Relaxed point defects in Sc2InS4 (Fd-3m)

Each is one defect in a periodic cell, named by the atoms that it adds and removes. Nearby atoms may have rearranged, and its site needn't be the most stable one. Unless it was free, the lattice is the bulk crystal's, which may come from another functional.

One In vacancy (In7S32Sc16), relaxed in r2SCAN:
55
Lattice="0 10.8169 0 -10.8169 0 0 0 0 10.8169" pbc="T T T"
S -8.235 0.093 0.093
S -10.724 2.582 0.093
Sc -8.114 2.703 0.09
Sc -5.407 5.41 0.09
S -2.798 5.53 0.093
S -5.286 8.019 0.093
In -4.087 1.383 1.383
In -9.434 6.73 1.383
S -10.724 0.093 2.582
S -8.217 2.6 2.6
S -5.304 5.513 2.6
S -2.798 8.019 2.582
Sc -8.114 0.09 2.703
Sc -10.726 2.703 2.703
Sc -2.795 5.41 2.703
Sc -5.407 8.022 2.703
S -2.573 2.808 2.808
S -0.131 5.304 2.808
S -8.008 8.243 2.808
S -5.513 10.686 2.808
In -1.352 9.465 4.056
S -0.131 2.808 5.304
S -2.573 5.304 5.304
S -5.513 8.243 5.304
S -8.008 10.686 5.304
Sc -5.407 0.09 5.41
Sc -2.795 2.703 5.41
Sc -10.726 5.41 5.41
Sc -8.114 8.022 5.41
S -2.798 0.093 5.53
S -5.304 2.6 5.513
S -8.217 5.513 5.513
S -10.724 8.019 5.53
In -9.434 1.383 6.73
In -4.087 6.73 6.73
S -5.286 0.093 8.019
S -2.798 2.582 8.019
Sc -5.407 2.703 8.022
Sc -8.114 5.41 8.022
S -10.724 5.53 8.019
S -8.235 8.019 8.019
Sc -0.014 8.126 8.126
Sc -2.69 10.803 8.126
S -8.008 2.808 8.243
S -5.513 5.304 8.243
S -2.61 8.207 8.207
S -0.095 10.722 8.207
In -1.352 4.056 9.465
In -6.761 9.465 9.465
S -5.513 2.808 10.686
S -8.008 5.304 10.686
S -0.095 8.207 10.722
S -2.61 10.722 10.722
Sc -2.69 8.126 10.803
Sc -0.014 10.803 10.803
